Relaxed surfaces of Al2H3F3 (P1)

Miller indices refer to the conventional cell with roughly a = 5.0 Å, b = 4.8 Å, c = 4.9 Å, alpha = 59.6°, beta = 56.3°, gamma = 57.7°. A slab's termination, or an adsorbate's site, needn't be the most stable one. Unless it was free, the lattice is the bulk crystal's, which may come from another functional.

A (011) slab (8 Al, 12 F and 12 H atoms), relaxed in r2SCAN with the first 14 atoms held:
32
Lattice="4.8425 0 0 0.1612 4.9702 0 0 0 27.029" pbc="T T F"
F 1.466 0.586 11.594
H 1.092 3.091 11.601
Al 2.458 2.082 11.874
Al 0.169 4.516 11.872
F 3.507 3.535 12.136
F 3.906 1.05 12.181
H 2.072 1.998 13.514
H 0.533 4.438 13.515
H 3.426 0.462 14.878
F 3.962 2.928 14.871
Al 2.504 1.887 15.149
Al 4.954 4.424 15.151
F 0.999 0.907 15.413
F 1.559 3.392 15.458
H 0.38 4.814 6.808
H 3.363 0.763 8.245
F 3.889 3.149 8.234
Al 4.985 4.654 8.359
F 1.548 3.533 8.724
F 1.056 1.141 8.84
Al 2.561 2.089 8.76
H 4.646 4.583 10.151
H 2.968 2.118 10.309
H 4.453 4.387 16.72
H 2.849 1.783 16.862
H 1.165 2.856 18.127
F 1.481 0.23 18.17
Al 0.194 4.17 18.221
Al 2.517 1.717 18.65
F 3.976 0.592 18.849
F 3.699 3.14 18.765
H 2.023 1.766 20.146

A (011) slab (8 Al, 12 F and 12 H atoms), relaxed in r2SCAN with the first 16 atoms held:
32
Lattice="4.8425 0 0 0.1612 4.9702 0 0 0 25.6724" pbc="T T F"
H 3.439 0.749 10.244
F 3.974 3.215 10.237
Al 2.516 2.174 10.515
Al 4.966 4.71 10.517
F 1.012 1.193 10.779
F 1.572 3.678 10.824
H 2.88 2.096 12.158
H 4.58 4.626 12.158
F 1.466 0.586 13.515
H 1.092 3.091 13.521
Al 2.458 2.082 13.795
Al 0.169 4.516 13.792
F 3.906 1.05 14.101
F 3.507 3.535 14.057
H 2.072 1.998 15.435
H 0.533 4.438 15.435
H 1.119 3.468 6.61
F 1.408 0.947 6.836
F 3.852 1.383 7.246
Al 4.983 4.82 7.204
Al 2.391 2.429 7.255
F 3.455 3.874 7.594
H 0.556 4.768 8.842
H 2.044 2.246 8.875
H 3.429 0.462 16.646
F 3.92 2.925 16.892
Al 2.486 1.844 17.083
Al 4.922 4.421 17.083
F 1.021 0.838 17.42
F 1.478 3.31 17.526
H 3.813 0.258 18.765
H 3.333 0.998 18.765

A (121) slab (10 Al, 15 F and 15 H atoms), relaxed in r2SCAN with the first 12 atoms held:
40
Lattice="4.6619 0 0 0.0222 7.0526 0 0 0 25.5032" pbc="T T F"
H 0.949 0.721 11.338
H 2.893 4.272 11.346
F 3.274 0.095 11.771
H 0.535 3.712 11.758
F 2.276 2.247 12.702
Al 1.891 4.017 12.72
Al 1.826 0.49 12.77
F 1.442 5.776 12.776
H 0.455 0.844 13.745
H 3.196 4.346 13.738
H 2.759 0.284 14.157
F 0.859 3.72 14.17
H 1.792 3.821 6.392
F 3.036 7.037 6.717
Al 2.037 3.846 7.931
F 2.387 2.032 8.035
Al 2.103 0.262 8.074
F 1.545 5.613 8.15
H 0.622 0.641 8.894
H 3.37 4.168 8.898
F 0.938 3.506 9.299
H 3.002 0.024 9.413
Al 4.33 0.389 10.327
F 0.05 5.664 10.345
F 3.846 2.145 10.391
Al 4.236 3.918 10.37
Al 4.116 0.589 15.115
F 3.675 2.349 15.149
F 4.503 5.873 15.062
Al 4.076 4.114 15.164
H 0.791 0.946 16.027
H 2.717 4.52 16.072
H 0.251 3.921 16.646
F 3.197 0.326 16.672
F 2.049 2.467 17.244
F 1.237 5.996 17.299
Al 1.74 4.248 17.413
Al 1.623 0.706 17.451
H 2.258 4.348 18.889
H 1.222 0.831 18.957

A (010) slab (12 Al, 18 F and 18 H atoms), relaxed in r2SCAN with the first 20 atoms held:
48
Lattice="4.6619 0 0 -0.1694 8.6933 0 0 0 25.598" pbc="T T F"
F 1.611 2.761 10.853
F 3.857 7.108 10.853
H 0.704 0.479 11.143
H 2.95 4.826 11.143
Al 2.06 1.264 11.777
Al 4.306 5.61 11.777
H 3.365 2.1 12.444
H 0.949 6.446 12.444
F 0.03 4.125 12.739
F 2.276 8.471 12.739
F 1.028 1.816 13.15
F 3.274 6.163 13.15
Al 4.241 2.697 13.765
Al 1.826 7.044 13.765
H 2.871 3.53 14.383
H 0.455 7.877 14.383
F 3.835 1.227 14.745
F 1.42 5.574 14.745
H 0.512 3.291 15.036
H 2.759 7.638 15.036
H 1.797 7.123 6.451
H 4.111 2.507 6.61
F -0.064 4.989 7.518
Al 4.574 3.31 7.868
Al 2.093 7.08 7.971
H 3.291 8.029 8.518
H 1.385 3.392 8.569
F 0.15 1.311 8.827
F 2.396 5.61 8.829
F 0.895 7.656 9.1
F 3.53 3.397 9.306
Al 2.031 4.197 9.897
Al 4.237 8.658 9.853
H 3.013 0.694 10.487
H 0.648 5.037 10.483
Al 1.899 4.116 15.652
Al 4.115 8.337 15.689
H 3.314 4.836 16.192
H 0.95 0.47 16.364
F 2.119 2.588 16.586
F 4.459 6.901 16.618
F 3.322 0.319 17.113
F 1.105 4.819 17.107
Al 1.863 1.169 17.528
Al 4.09 5.051 17.674
F 3.967 3.413 18.143
H 3.64 5.967 18.858
H 1.438 1.165 19.015

A (111) slab (12 Al, 18 F and 18 H atoms), relaxed in r2SCAN with the first 22 atoms held:
48
Lattice="4.6619 0 0 -0.2137 8.3683 0 0 0 26.1184" pbc="T T F"
H 0.838 1.58 11.021
H 3.142 2.275 11.004
H 3.062 5.764 11.021
H 0.704 6.459 11.004
F 0.222 4.016 11.071
F 2.446 8.2 11.071
Al 2.209 1.311 12.023
Al 4.433 5.495 12.023
F 1.803 2.762 13.031
F 4.027 6.946 13.031
H 1.333 0.301 13.063
F 3.657 1.062 13.067
H 3.557 4.485 13.063
F 1.22 5.246 13.067
Al 2.252 4.171 14.085
Al -0.186 8.355 14.085
H 0.896 3.869 15.048
H 3.12 8.053 15.048
F 0.413 1.426 15.115
H 3.254 3.174 15.065
F 2.637 5.61 15.115
H 0.816 7.358 15.065
H 4.201 7.988 6.581
H 1.807 4.458 6.686
F 2.105 1.93 7.385
Al 2.038 3.544 7.934
Al 4.313 8.082 8.12
F 3.586 3.598 8.853
F 1.211 7.79 8.866
F 4.16 1.155 9.002
F 1.704 5.301 9.039
H 3.5 6.997 9.053
H 1.212 2.957 9.237
Al 4.516 2.604 10.049
Al 2.084 6.689 10.038
Al -0.062 2.863 16.064
Al 2.183 7.153 16.067
F 1.947 0.181 17.016
H 3.691 1.833 17.037
F 4.189 4.387 16.978
H 1.383 6.052 17.146
F 1.274 2.641 17.228
F 3.608 6.872 17.204
Al 0.013 5.721 17.973
Al 2.509 1.822 18.243
F 3.013 3.267 18.968
H 2.248 0.792 19.394
H 0.063 5.725 19.517
